Relaxed structures from a DFT study of Sc on Al's site at the antiphase boundary on (110) in IrAl (Pm-3m)

They can include metastable forms and reference structures, such as a clean host or a free molecule. Learned potentials proposed many of the starting structures, and made any amorphous part.

A guest at one site (Al65Ir66Sc), relaxed in r2SCAN:
132
Lattice="0 8.4674 0 -8.9811 0 0 -1.4968 0.7234 23.4705" pbc="T T T"
Ir -8.978 1.733 0.923
Ir -5.984 1.733 0.924
Ir -2.99 1.733 0.924
Al -7.481 3.849 0.933
Al -4.487 3.849 0.933
Al -1.494 3.849 0.933
Ir -8.978 5.967 0.923
Ir -5.984 5.966 0.924
Ir -2.99 5.966 0.924
Al -7.481 8.083 0.933
Al -4.487 8.083 0.932
Al -1.493 8.083 0.932
Al -4.488 1.728 3.049
Ir -8.978 3.846 3.027
Ir -5.984 3.846 3.028
Ir -2.991 3.846 3.028
Ir -8.978 8.081 3.026
Ir -5.985 8.079 3.027
Ir -2.991 8.079 3.027
Al -7.481 1.728 3.051
Al -1.494 1.728 3.051
Al -7.481 5.961 3.051
Al -4.488 5.961 3.051
Al -1.494 5.961 3.05
Ir -8.979 1.723 5.131
Ir -5.983 1.72 5.131
Ir -2.994 1.72 5.131
Ir -8.979 5.956 5.127
Ir -5.985 5.954 5.133
Ir -2.991 5.954 5.132
Al -7.482 3.837 5.17
Al -4.488 3.835 5.172
Al -1.494 3.837 5.17
Al -7.481 8.069 5.168
Al -4.488 8.07 5.167
Al -1.495 8.069 5.168
Ir -8.979 3.831 7.225
Ir -5.984 3.817 7.232
Ir -2.992 3.817 7.232
Ir -8.979 8.051 7.218
Ir -5.981 8.053 7.229
Ir -2.995 8.053 7.229
Al -7.47 1.708 7.288
Al -4.488 1.706 7.321
Al -1.506 1.708 7.288
Al -7.482 5.938 7.306
Al -4.488 5.938 7.299
Al -1.494 5.938 7.306
Ir -8.978 1.598 9.284
Ir -5.975 5.814 9.35
Ir -3.003 5.814 9.35
Ir -6.001 1.586 9.368
Ir -2.975 1.585 9.368
Al -4.488 3.726 9.439
Al -7.483 3.75 9.437
Al -1.494 3.751 9.437
Ir -8.978 5.831 9.356
Al -7.449 7.952 9.405
Al -4.488 7.977 9.445
Al -1.527 7.951 9.406
Sc -8.978 0.432 11.63
Al -3.019 4.684 11.65
Al -5.976 0.446 11.662
Al -2.997 0.446 11.663
Ir -7.436 2.644 11.733
Ir -4.486 2.6 11.747
Ir -1.535 2.646 11.732
Al -8.976 4.684 11.66
Al -5.953 4.683 11.65
Ir -7.426 6.782 11.738
Ir -1.546 6.782 11.74
Ir -4.486 6.842 11.751
Al -8.977 2.49 13.783
Al -5.979 2.489 13.802
Al -2.993 2.488 13.802
Al -8.976 6.72 13.778
Al -5.979 6.716 13.808
Al -2.994 6.716 13.809
Ir -7.479 4.607 13.873
Ir -4.486 4.605 13.873
Ir -1.493 4.606 13.874
Ir -7.454 8.841 13.9
Ir -4.486 8.842 13.878
Ir -1.518 8.84 13.901
Al -8.976 4.589 15.93
Al -5.987 4.589 15.934
Al -2.985 4.589 15.934
Al -8.976 8.821 15.935
Al -5.977 8.823 15.947
Al -2.995 8.822 15.947
Ir -7.48 2.473 15.975
Ir -4.486 2.474 15.976
Ir -1.492 2.473 15.975
Ir -7.48 6.703 15.977
Ir -4.486 6.702 15.975
Ir -1.491 6.702 15.977
Al -8.976 2.465 18.053
Al -5.985 2.466 18.054
Al -2.987 2.466 18.054
Ir -7.48 4.58 18.08
Ir -4.486 4.58 18.078
Ir -1.492 4.579 18.08
Al -8.977 6.697 18.054
Al -5.985 6.696 18.055
Al -2.987 6.696 18.054
Ir -7.48 8.814 18.08
Ir -4.486 8.813 18.081
Ir -1.492 8.814 18.08
Ir -7.48 2.46 20.183
Ir -4.486 2.459 20.181
Ir -1.493 2.46 20.183
Al -8.977 4.577 20.173
Al -5.983 4.577 20.172
Al -2.99 4.577 20.172
Ir -7.48 6.693 20.183
Ir -4.486 6.693 20.182
Ir -1.492 6.693 20.183
Al -8.977 8.811 20.174
Al -5.985 8.811 20.174
Al -2.988 8.811 20.174
Al -8.977 2.458 22.288
Al -5.984 2.458 22.288
Al -2.99 2.458 22.287
Ir -7.48 4.575 22.289
Ir -4.487 4.575 22.288
Ir -1.493 4.575 22.288
Al -8.977 6.691 22.288
Al -5.984 6.691 22.288
Al -2.99 6.692 22.288
Ir -7.481 8.808 22.289
Ir -4.487 8.808 22.288
Ir -1.493 8.809 22.289

A guest at one site (Al65Ir66Sc), relaxed in r2SCAN:
132
Lattice="0 8.4674 0 -8.9811 0 0 -1.4968 0.7234 23.4705" pbc="T T T"
Ir -8.978 1.731 0.929
Ir -5.984 1.731 0.929
Ir -2.99 1.731 0.928
Al -7.481 3.848 0.937
Al -4.488 3.848 0.937
Al -1.494 3.848 0.937
Ir -8.978 5.965 0.929
Ir -5.984 5.965 0.929
Ir -2.99 5.965 0.928
Al -7.481 8.081 0.937
Al -4.488 8.081 0.937
Al -1.494 8.081 0.937
Ir -8.978 3.845 3.033
Ir -5.985 3.845 3.031
Ir -2.991 3.845 3.031
Ir -8.978 8.079 3.033
Ir -5.985 8.079 3.032
Ir -2.991 8.079 3.032
Al -7.482 1.727 3.055
Al -4.488 1.727 3.055
Al -1.494 1.727 3.055
Al -7.482 5.961 3.056
Al -4.488 5.961 3.055
Al -1.494 5.961 3.056
Ir -8.979 1.721 5.137
Ir -5.986 1.72 5.135
Ir -2.991 1.72 5.135
Ir -8.979 5.954 5.138
Ir -5.986 5.953 5.135
Ir -2.991 5.953 5.135
Al -7.481 3.836 5.174
Al -4.488 3.836 5.172
Al -1.495 3.836 5.174
Al -7.482 8.069 5.176
Al -4.488 8.069 5.174
Al -1.494 8.069 5.176
Ir -8.979 3.82 7.235
Ir -5.984 3.819 7.231
Ir -2.992 3.819 7.231
Ir -8.979 8.054 7.237
Ir -5.985 8.052 7.231
Ir -2.992 8.051 7.231
Al -7.481 1.706 7.309
Al -4.488 1.707 7.298
Al -1.495 1.706 7.309
Al -7.482 5.942 7.31
Al -4.488 5.941 7.304
Al -1.493 5.942 7.311
Ir -5.977 1.583 9.345
Ir -2.999 1.582 9.345
Ir -5.981 5.827 9.349
Ir -8.979 1.59 9.355
Al -4.489 3.742 9.437
Al -7.476 3.753 9.421
Al -1.5 3.753 9.42
Ir -8.978 5.823 9.362
Ir -2.996 5.826 9.35
Al -7.48 7.979 9.441
Al -4.488 7.975 9.437
Al -1.496 7.978 9.442
Al -8.976 0.444 11.643
Al -5.977 0.447 11.644
Al -2.995 0.446 11.645
Al -8.976 4.677 11.648
Al -5.973 4.694 11.64
Al -2.999 4.693 11.641
Ir -7.427 2.612 11.67
Ir -4.486 2.607 11.734
Ir -1.542 2.611 11.668
Ir -7.475 6.837 11.727
Ir -4.485 6.842 11.731
Ir -1.497 6.836 11.727
Sc -8.976 2.491 13.785
Al -5.981 2.483 13.787
Al -2.99 2.483 13.786
Al -8.976 6.719 13.782
Al -5.962 6.719 13.787
Al -3.01 6.719 13.787
Ir -4.486 4.606 13.864
Ir -7.445 4.65 13.85
Ir -1.527 4.65 13.85
Ir -7.447 8.793 13.857
Ir -4.486 8.841 13.862
Ir -1.525 8.793 13.858
Al -8.976 4.589 15.927
Al -5.981 4.589 15.933
Al -2.991 4.588 15.933
Al -8.976 8.819 15.926
Al -5.98 8.819 15.933
Al -2.992 8.819 15.934
Ir -7.447 2.468 16.008
Ir -4.486 2.47 15.972
Ir -1.524 2.468 16.009
Ir -7.478 6.701 15.974
Ir -4.486 6.703 15.974
Ir -1.493 6.701 15.975
Al -8.977 2.461 18.057
Al -5.975 2.462 18.068
Al -2.998 2.462 18.068
Ir -7.479 4.58 18.084
Ir -4.486 4.581 18.081
Ir -1.493 4.58 18.084
Al -8.976 6.695 18.054
Al -5.987 6.695 18.055
Al -2.985 6.695 18.055
Ir -7.48 8.808 18.084
Ir -4.486 8.809 18.081
Ir -1.492 8.808 18.084
Ir -7.48 2.457 20.188
Ir -4.486 2.457 20.188
Ir -1.493 2.457 20.188
Al -8.977 4.575 20.175
Al -5.985 4.576 20.175
Al -2.988 4.576 20.175
Ir -7.481 6.691 20.188
Ir -4.486 6.691 20.184
Ir -1.492 6.691 20.188
Al -8.977 8.808 20.175
Al -5.985 8.807 20.175
Al -2.988 8.807 20.175
Al -8.977 2.456 22.293
Al -5.985 2.456 22.293
Al -2.989 2.456 22.293
Ir -7.481 4.573 22.293
Ir -4.487 4.573 22.292
Ir -1.493 4.573 22.293
Al -8.977 6.69 22.292
Al -5.984 6.69 22.291
Al -2.99 6.69 22.291
Ir -7.481 8.806 22.293
Ir -4.487 8.807 22.292
Ir -1.493 8.806 22.293

A guest at one site (Al65Ir66Sc), relaxed in r2SCAN:
132
Lattice="0 8.4674 0 -8.9811 0 0 -1.4968 0.7234 23.4705" pbc="T T T"
Ir -8.978 1.731 0.933
Ir -5.985 1.731 0.933
Ir -2.991 1.731 0.932
Al -7.481 3.847 0.941
Al -4.487 3.847 0.94
Al -1.494 3.847 0.94
Ir -8.978 5.964 0.933
Ir -5.985 5.964 0.933
Ir -2.991 5.965 0.932
Al -7.481 8.081 0.942
Al -4.489 8.081 0.943
Al -1.493 8.081 0.943
Ir -8.979 3.844 3.036
Ir -5.985 3.844 3.036
Ir -2.991 3.844 3.036
Ir -8.979 8.078 3.037
Ir -5.985 8.077 3.037
Ir -2.991 8.077 3.036
Al -7.482 1.726 3.059
Al -4.488 1.726 3.059
Al -1.494 1.726 3.059
Al -7.482 5.959 3.06
Al -4.488 5.959 3.059
Al -1.494 5.959 3.059
Ir -8.979 1.719 5.14
Ir -5.985 1.718 5.14
Ir -2.991 1.718 5.14
Ir -8.979 5.952 5.14
Ir -5.986 5.952 5.14
Ir -2.991 5.952 5.14
Al -7.482 3.834 5.179
Al -4.488 3.834 5.179
Al -1.494 3.834 5.179
Al -7.482 8.068 5.179
Al -4.488 8.068 5.178
Al -1.495 8.068 5.178
Ir -8.979 3.818 7.239
Ir -5.985 3.817 7.237
Ir -2.991 3.817 7.238
Ir -8.979 8.051 7.237
Ir -5.986 8.051 7.237
Ir -2.992 8.05 7.237
Al -7.482 1.705 7.311
Al -4.488 1.705 7.309
Al -1.494 1.705 7.311
Al -7.482 5.938 7.312
Al -4.488 5.938 7.31
Al -1.494 5.938 7.312
Ir -8.979 1.587 9.354
Ir -5.983 1.588 9.353
Ir -2.993 1.588 9.353
Al -7.483 3.743 9.442
Al -4.489 3.743 9.44
Al -1.494 3.743 9.442
Ir -8.979 5.82 9.359
Ir -5.983 5.82 9.355
Ir -2.993 5.819 9.355
Al -7.482 7.977 9.437
Al -4.488 7.974 9.435
Al -1.495 7.977 9.438
Al -8.976 0.45 11.637
Al -5.973 0.451 11.63
Al -2.998 0.45 11.63
Al -8.976 4.682 11.647
Al -5.986 4.684 11.643
Al -2.985 4.683 11.643
Ir -7.479 2.608 11.724
Ir -4.486 2.609 11.726
Ir -1.492 2.607 11.724
Ir -7.478 6.837 11.719
Ir -4.486 6.838 11.727
Ir -1.493 6.837 11.719
Al -8.976 2.487 13.774
Al -5.978 2.491 13.774
Al -2.993 2.491 13.774
Ir -7.477 4.609 13.846
Ir -4.485 4.609 13.848
Ir -1.494 4.609 13.846
Al -8.976 6.72 13.771
Al -5.979 6.717 13.775
Al -2.992 6.717 13.775
Ir -7.441 8.844 13.8
Ir -1.529 8.843 13.8
Ir -4.485 8.841 13.852
Al -8.976 4.59 15.92
Al -5.963 4.59 15.921
Al -3.008 4.59 15.921
Sc -8.976 8.824 15.924
Al -5.98 8.824 15.92
Al -2.991 8.824 15.919
Ir -7.445 2.517 15.957
Ir -4.485 2.472 15.962
Ir -1.526 2.516 15.957
Ir -7.446 6.662 15.958
Ir -4.485 6.706 15.961
Ir -1.525 6.662 15.958
Al -8.976 2.467 18.052
Al -5.98 2.466 18.055
Al -2.992 2.465 18.055
Ir -7.478 4.579 18.082
Ir -4.486 4.58 18.08
Ir -1.494 4.579 18.082
Al -8.976 6.694 18.052
Al -5.98 6.695 18.055
Al -2.992 6.695 18.055
Ir -7.447 8.813 18.118
Ir -4.486 8.813 18.077
Ir -1.524 8.813 18.119
Ir -7.479 2.461 20.191
Ir -4.486 2.461 20.188
Ir -1.493 2.461 20.191
Al -8.977 4.576 20.175
Al -5.987 4.576 20.177
Al -2.986 4.576 20.177
Ir -7.48 6.689 20.192
Ir -4.486 6.689 20.188
Ir -1.493 6.689 20.192
Al -8.977 8.809 20.181
Al -5.974 8.809 20.19
Al -2.998 8.809 20.189
Al -8.978 2.457 22.294
Al -5.985 2.458 22.295
Al -2.989 2.458 22.295
Ir -7.481 4.573 22.298
Ir -4.487 4.573 22.294
Ir -1.493 4.573 22.298
Al -8.978 6.689 22.294
Al -5.985 6.688 22.295
Al -2.989 6.688 22.295
Ir -7.481 8.807 22.298
Ir -4.487 8.807 22.299
Ir -1.493 8.807 22.298

A guest at one site (Al65Ir66Sc), relaxed in r2SCAN:
132
Lattice="0 8.4674 0 -8.9811 0 0 -1.4968 0.7234 23.4705" pbc="T T T"
Ir -8.979 1.734 0.942
Ir -5.984 1.734 0.942
Ir -2.991 1.734 0.938
Al -7.481 3.847 0.945
Al -4.491 3.847 0.946
Al -1.491 3.847 0.946
Ir -8.979 5.962 0.942
Ir -5.984 5.962 0.942
Ir -2.991 5.962 0.938
Al -7.481 8.081 0.951
Al -4.479 8.081 0.958
Al -1.502 8.081 0.958
Ir -8.978 3.844 3.046
Ir -5.985 3.844 3.046
Ir -2.991 3.844 3.042
Ir -8.979 8.077 3.046
Ir -5.985 8.077 3.046
Ir -2.991 8.077 3.047
Al -7.482 1.727 3.066
Al -4.489 1.727 3.066
Al -1.493 1.728 3.067
Al -7.482 5.959 3.066
Al -4.489 5.958 3.067
Al -1.493 5.958 3.067
Ir -8.979 1.718 5.148
Ir -5.985 1.718 5.148
Ir -2.992 1.718 5.148
Ir -8.979 5.952 5.149
Ir -5.985 5.952 5.149
Ir -2.992 5.952 5.148
Al -7.482 3.834 5.186
Al -4.488 3.834 5.186
Al -1.495 3.834 5.186
Al -7.482 8.068 5.187
Al -4.489 8.068 5.188
Al -1.494 8.068 5.188
Ir -8.979 3.816 7.245
Ir -5.985 3.816 7.245
Ir -2.992 3.816 7.245
Ir -8.979 8.05 7.246
Ir -5.985 8.05 7.246
Ir -2.992 8.05 7.246
Al -7.482 1.705 7.319
Al -4.488 1.705 7.318
Al -1.495 1.704 7.318
Al -7.482 5.938 7.319
Al -4.488 5.938 7.319
Al -1.495 5.938 7.318
Ir -8.979 1.586 9.363
Ir -5.985 1.586 9.363
Ir -2.991 1.586 9.363
Al -7.482 3.742 9.447
Al -4.488 3.742 9.447
Al -1.495 3.742 9.447
Ir -8.979 5.82 9.362
Ir -5.985 5.82 9.363
Ir -2.991 5.819 9.363
Al -7.482 7.975 9.447
Al -4.488 7.976 9.446
Al -1.495 7.975 9.447
Al -8.976 0.448 11.646
Al -5.983 0.449 11.646
Al -2.988 0.448 11.646
Al -8.976 4.683 11.648
Al -5.982 4.682 11.648
Al -2.989 4.682 11.648
Ir -7.48 2.605 11.731
Ir -4.486 2.605 11.732
Ir -1.491 2.604 11.73
Ir -7.479 6.838 11.731
Ir -4.486 6.839 11.731
Ir -1.491 6.838 11.731
Al -8.976 2.487 13.777
Al -5.984 2.488 13.776
Al -2.988 2.488 13.776
Ir -7.479 4.608 13.847
Ir -1.491 4.608 13.847
Al -8.976 6.719 13.777
Al -5.983 6.719 13.776
Al -2.988 6.719 13.775
Ir -7.479 8.842 13.847
Ir -4.485 8.842 13.845
Ir -1.492 8.842 13.846
Ir -4.485 4.608 13.851
Ir -7.479 2.476 15.944
Ir -4.485 2.475 15.948
Ir -1.492 2.476 15.944
Al -8.976 4.591 15.912
Al -5.986 4.591 15.91
Al -2.985 4.591 15.91
Ir -7.478 6.703 15.944
Ir -4.485 6.704 15.948
Ir -1.493 6.703 15.944
Al -8.976 8.824 15.905
Al -5.974 8.825 15.899
Al -2.997 8.825 15.899
Al -8.976 2.468 18.033
Al -5.979 2.468 18.034
Al -2.992 2.467 18.034
Al -8.976 6.695 18.033
Al -5.979 6.696 18.034
Al -2.992 6.695 18.034
Ir -7.446 8.815 18.013
Ir -1.525 8.815 18.013
Ir -7.477 4.581 18.053
Ir -4.486 4.58 18.056
Ir -1.494 4.58 18.053
Ir -4.486 8.814 18.059
Ir -7.447 2.504 20.175
Ir -4.486 2.459 20.176
Ir -1.525 2.503 20.175
Al -8.977 4.577 20.166
Al -5.965 4.577 20.166
Al -3.008 4.577 20.166
Ir -7.447 6.649 20.175
Ir -1.525 6.649 20.175
Ir -4.486 6.693 20.176
Sc -8.977 8.81 20.166
Al -5.98 8.81 20.166
Al -2.993 8.81 20.166
Al -8.977 2.461 22.296
Al -5.981 2.459 22.296
Al -2.993 2.459 22.297
Ir -7.479 4.574 22.301
Ir -4.487 4.574 22.298
Ir -1.495 4.574 22.301
Al -8.978 6.687 22.296
Al -5.981 6.688 22.297
Al -2.993 6.688 22.297
Ir -7.449 8.807 22.339
Ir -4.487 8.807 22.295
Ir -1.525 8.807 22.339

A guest at one site (Al65Ir66Sc), relaxed in r2SCAN:
132
Lattice="0 8.4674 0 -8.9811 0 0 -1.4968 0.7234 23.4705" pbc="T T T"
Ir -2.991 1.732 0.935
Al -7.481 3.852 0.946
Al -4.484 3.851 0.946
Al -1.497 3.851 0.946
Ir -8.98 5.965 0.941
Ir -5.982 5.965 0.941
Ir -2.991 5.966 0.938
Al -7.481 8.078 0.946
Al -4.484 8.079 0.946
Al -1.497 8.079 0.946
Ir -9.01 1.732 0.979
Ir -5.952 1.731 0.979
Ir -2.991 3.847 3.046
Ir -2.991 8.076 3.046
Al -7.482 1.727 3.073
Al -4.48 1.727 3.08
Al -1.503 1.727 3.08
Ir -8.98 3.848 3.05
Ir -5.984 3.847 3.05
Al -7.482 5.96 3.067
Al -4.491 5.96 3.068
Al -1.491 5.96 3.068
Ir -8.979 8.075 3.05
Ir -5.984 8.075 3.05
Ir -8.979 1.719 5.154
Ir -5.985 1.719 5.154
Ir -2.991 1.719 5.155
Al -7.482 3.836 5.189
Al -4.489 3.836 5.19
Al -1.493 3.836 5.19
Ir -8.979 5.953 5.153
Ir -5.985 5.953 5.154
Ir -2.992 5.953 5.15
Al -7.482 8.067 5.189
Al -4.489 8.067 5.19
Al -1.493 8.067 5.19
Ir -8.979 3.817 7.25
Ir -5.985 3.817 7.25
Ir -2.992 3.817 7.249
Ir -8.979 8.051 7.25
Ir -5.985 8.051 7.25
Ir -2.992 8.051 7.249
Al -7.482 1.705 7.324
Al -4.489 1.705 7.325
Al -1.494 1.705 7.324
Al -7.482 5.939 7.322
Al -4.488 5.939 7.323
Al -1.495 5.939 7.322
Ir -8.979 1.586 9.368
Ir -5.985 1.586 9.368
Ir -2.991 1.586 9.368
Ir -8.979 5.82 9.366
Ir -5.985 5.82 9.367
Ir -2.99 5.82 9.367
Al -7.482 3.743 9.45
Al -4.488 3.743 9.45
Al -1.495 3.742 9.45
Al -7.482 7.976 9.451
Al -4.488 7.976 9.451
Al -1.495 7.976 9.451
Al -8.976 0.448 11.651
Al -5.982 0.448 11.651
Al -2.989 0.448 11.651
Ir -7.479 2.604 11.734
Ir -4.486 2.605 11.734
Ir -1.492 2.604 11.734
Al -8.976 4.682 11.651
Al -5.982 4.682 11.651
Al -2.989 4.682 11.651
Ir -7.479 6.838 11.735
Ir -4.487 6.838 11.735
Ir -1.492 6.837 11.734
Al -8.976 2.485 13.778
Al -5.984 2.486 13.777
Al -2.988 2.486 13.777
Al -8.977 6.719 13.779
Al -5.982 6.719 13.78
Al -2.989 6.719 13.779
Ir -7.479 4.607 13.852
Ir -4.486 4.607 13.853
Ir -1.492 4.607 13.852
Ir -7.479 8.841 13.852
Ir -4.485 8.841 13.853
Ir -1.492 8.841 13.852
Ir -7.479 2.472 15.948
Ir -4.486 2.472 15.947
Ir -1.492 2.472 15.948
Al -8.976 4.591 15.912
Al -5.984 4.591 15.912
Al -2.988 4.591 15.912
Ir -7.479 6.705 15.948
Ir -1.492 6.705 15.948
Al -8.976 8.822 15.912
Al -5.984 8.822 15.912
Al -2.988 8.822 15.912
Ir -4.485 6.705 15.952
Al -8.976 2.464 18.028
Al -5.974 2.464 18.022
Al -2.997 2.464 18.021
Al -8.977 6.698 18.035
Al -5.986 6.698 18.033
Al -2.986 6.698 18.033
Ir -7.479 4.583 18.052
Ir -4.486 4.582 18.055
Ir -1.493 4.583 18.052
Ir -7.479 8.81 18.051
Ir -4.486 8.811 18.056
Ir -1.493 8.811 18.052
Ir -7.448 2.459 20.122
Ir -1.525 2.459 20.122
Ir -4.486 2.459 20.167
Al -8.977 4.58 20.156
Al -5.98 4.579 20.156
Al -2.993 4.579 20.156
Ir -7.478 6.693 20.161
Ir -4.486 6.692 20.164
Ir -1.495 6.693 20.161
Al -8.977 8.806 20.155
Al -5.98 8.807 20.156
Al -2.993 8.807 20.156
Sc -8.977 2.457 22.286
Al -5.98 2.457 22.286
Al -2.994 2.457 22.286
Ir -7.448 4.618 22.286
Ir -4.487 4.574 22.286
Ir -1.526 4.618 22.286
Al -8.977 6.691 22.286
Al -5.965 6.691 22.286
Al -3.009 6.691 22.286
Ir -7.448 8.763 22.286
Ir -4.487 8.808 22.286
Ir -1.526 8.763 22.286
